Relaxed point defects in Zr4N3 (C2/m)

Each is one defect in a periodic cell, named by the atoms that it adds and removes. Nearby atoms may have rearranged, and its site needn't be the most stable one. Unless it was free, the lattice is the bulk crystal's, which may come from another functional.

One N vacancy (N26Zr36), relaxed in r2SCAN:
62
Lattice="0 -9.7845 0 -6.4718 4.8922 5.4839 -9.7055 0 -5.5628" pbc="T T T"
Zr -8.686 -6.545 -3.538
Zr -8.686 -3.24 -3.538
Zr -8.652 0 -3.48
Zr -6.417 -8.156 -2.059
Zr -11.819 -6.52 -2.078
Zr -6.423 -4.892 -2.063
Zr -11.819 -3.265 -2.078
Zr -6.417 -1.629 -2.059
Zr -11.786 0 -2.106
N -2.447 -8.141 -1.375
N -7.843 -6.521 -1.408
N -13.236 -4.892 -1.429
N -2.436 -4.892 -1.375
N -7.843 -3.263 -1.408
N -13.212 -1.628 -1.417
N -2.447 -1.644 -1.375
N -7.827 0 -1.392
N -13.212 1.628 -1.417
Zr -14.678 -3.225 -0.752
Zr -14.678 3.225 -0.752
Zr -3.906 -6.526 -0.679
Zr -9.299 -4.892 -0.699
Zr -3.906 -3.259 -0.679
Zr -9.291 -1.633 -0.69
Zr -14.695 0 -0.727
Zr -3.878 0 -0.675
Zr -9.291 1.633 -0.69
N -10.786 -3.263 -0.051
N -10.782 0 -0.05
N -10.786 3.263 -0.051
N 0 -6.498 0
N -5.395 -4.892 -0.029
N 0 -3.286 0
N -5.392 -1.629 -0.028
N -5.392 1.629 -0.028
Zr -6.887 -6.525 0.611
Zr -12.299 -4.892 0.596
Zr -1.483 -4.892 0.648
Zr -6.887 -3.26 0.611
Zr -12.271 -1.634 0.6
Zr -6.878 0 0.62
Zr -12.271 1.634 0.6
Zr -1.499 -8.117 0.673
Zr -1.499 -1.667 0.673
N -2.965 -6.52 1.338
N -8.351 -4.892 1.313
N -2.965 -3.264 1.338
N -13.73 -3.248 1.296
N -8.334 -1.629 1.329
N -13.741 0 1.296
N -2.941 0 1.35
N -8.334 1.629 1.329
N -13.73 3.248 1.296
Zr -4.392 -4.892 2.027
Zr -9.761 -3.264 1.98
Zr -4.358 -1.627 1.999
Zr -9.754 0 1.984
Zr -4.358 1.627 1.999
Zr -9.761 3.264 1.98
Zr -7.525 -4.892 3.401
Zr -7.491 -1.652 3.459
Zr -7.491 1.652 3.459
